Relaxed structures: Fm-3m Ni(111) on Pmc21 InGaN2(010) [wurtzite (10-10)]

7 cells of Ni(111) on 2 of InGaN2(010), with [2-31] along [10-1]; the film is strained by +3.0% and −3.0% in the plane and +0.0% along its normal. The learned potential PET-MAD placed the film on the substrate, for up to three pairs of terminations. DFT then relaxed up to 6 Å on each side of the interface, with the rest of the substrate held and the rest of the film rigid, and the same atoms of each slab alone.

The interface (Ga16In16N32Ni42), relaxed in r2SCAN+rVV10:
106
Lattice="3.3411 5.4497 0 -3.3411 5.4497 0 0 0 48" pbc="T T F"
N -1.671 3.511 7.243
N 1.67 3.511 7.243
Ga -1.673 5.277 7.608
Ga 1.668 5.277 7.608
N -0.003 0.595 8.191
In 0.001 2.744 8.19
N -0.003 6.044 8.191
In 0.001 8.194 8.19
In -0.003 5.421 10.343
In -0.003 10.87 10.343
N -0.002 3.261 10.354
N -0.002 8.711 10.354
Ga -1.671 2.728 11.256
Ga 1.67 2.728 11.256
N -1.673 6.23 11.366
N 1.668 6.23 11.366
N -1.671 3.499 13.045
N 1.671 3.499 13.045
Ga -1.671 5.442 13.143
Ga 1.671 5.442 13.143
N 0 0.553 14.052
In 0 2.724 14.118
N 0 6.003 14.052
In 0 8.173 14.118
In 0 5.449 16.142
In 0 10.898 16.142
N 0 3.278 16.208
N 0 8.728 16.208
Ga -1.671 8.167 17.117
Ga 1.671 8.167 17.117
N -1.671 6.223 17.215
N 1.671 6.223 17.215
N -1.671 3.499 18.893
N 1.671 3.499 18.893
Ga -1.671 5.442 18.992
Ga 1.671 5.442 18.992
N 0 0.553 19.901
N 0 6.003 19.901
In 0 2.724 19.967
In 0 8.173 19.967
In 0 5.449 21.99
In 0 10.898 21.99
N 0 3.278 22.056
N 0 8.728 22.056
Ga -1.671 8.167 22.965
Ga 1.671 8.167 22.965
N -1.671 6.223 23.064
N 1.671 6.223 23.064
N -1.669 3.514 24.717
N 1.673 3.502 24.721
Ga 1.669 5.439 24.836
Ga -1.67 5.447 24.853
In 0.007 8.152 25.749
N -0.02 0.554 25.755
In -0.001 2.721 25.765
N 0.017 5.992 25.774
N -0.003 3.319 27.821
N 0.017 8.732 27.811
In 0.024 5.477 27.902
In 3.299 5.453 27.856
Ga 1.68 2.761 28.726
Ga -1.671 2.863 28.774
N -1.704 6.296 28.762
N 1.701 6.209 29.214
Ni 2.682 5.047 30.682
Ni 0.365 5.815 30.729
Ni -1.974 6.551 30.677
Ni -1.085 1.914 30.813
Ni 0.797 3.459 30.847
Ni -1.567 4.25 30.818
Ni -0.156 8.195 30.835
Ni -1.037 5.581 32.747
Ni -0.086 0.912 32.752
Ni -0.607 3.237 32.778
Ni 1.331 4.811 32.778
Ni 0.826 7.145 32.795
Ni -1.545 7.906 32.77
Ni 0.348 9.5 32.762
Ni 0.389 2.231 34.759
Ni 2.302 3.79 34.77
Ni -0.082 4.569 34.767
Ni -2.47 5.349 34.761
Ni 1.829 6.128 34.767
Ni -0.567 6.901 34.77
Ni 1.343 8.465 34.775
Ni -0.998 2.005 36.77
Ni 0.911 3.562 36.77
Ni -1.475 4.341 36.77
Ni 2.821 5.119 36.77
Ni 0.434 5.898 36.77
Ni -1.952 6.676 36.77
Ni -0.043 8.233 36.77
Ni -0.043 0.967 38.773
Ni -0.52 3.303 38.773
Ni 1.389 4.86 38.773
Ni -0.998 5.638 38.773
Ni 0.911 7.195 38.773
Ni -1.475 7.974 38.773
Ni 0.434 9.531 38.773
Ni 0.434 2.265 40.777
Ni 2.343 3.822 40.777
Ni -0.043 4.6 40.777
Ni -2.43 5.379 40.777
Ni 1.866 6.157 40.777
Ni -0.52 6.936 40.777
Ni 1.389 8.493 40.777

The strained slab of Fm-3m Ni(111) alone (Ni42), relaxed in r2SCAN+rVV10:
42
Lattice="3.3411 5.4497 0 -3.3411 5.4497 0 0 0 23.04" pbc="T T F"
Ni -1.103 1.924 6.531
Ni 0.806 3.481 6.531
Ni -1.581 4.259 6.531
Ni 2.715 5.038 6.531
Ni 0.328 5.816 6.531
Ni -2.058 6.595 6.531
Ni -0.149 8.152 6.531
Ni -0.135 0.896 8.511
Ni -0.612 3.232 8.511
Ni 1.297 4.789 8.511
Ni -1.09 5.567 8.511
Ni 0.82 7.124 8.511
Ni -1.567 7.903 8.511
Ni 0.342 9.46 8.511
Ni 0.358 2.205 10.512
Ni 2.267 3.763 10.512
Ni -0.12 4.541 10.512
Ni -2.506 5.32 10.512
Ni 1.79 6.098 10.512
Ni -0.597 6.877 10.512
Ni 1.312 8.434 10.512
Ni -1.065 1.952 12.522
Ni 0.845 3.509 12.522
Ni -1.542 4.288 12.522
Ni 2.754 5.066 12.522
Ni 0.367 5.845 12.522
Ni -2.019 6.623 12.522
Ni -0.11 8.18 12.522
Ni -0.11 0.914 14.525
Ni -0.587 3.25 14.525
Ni 1.322 4.807 14.525
Ni -1.065 5.585 14.525
Ni 0.845 7.142 14.525
Ni -1.542 7.921 14.525
Ni 0.367 9.478 14.525
Ni 0.367 2.212 16.529
Ni 2.277 3.769 16.529
Ni -0.11 4.547 16.529
Ni -2.496 5.326 16.529
Ni 1.799 6.104 16.529
Ni -0.587 6.883 16.529
Ni 1.322 8.44 16.529
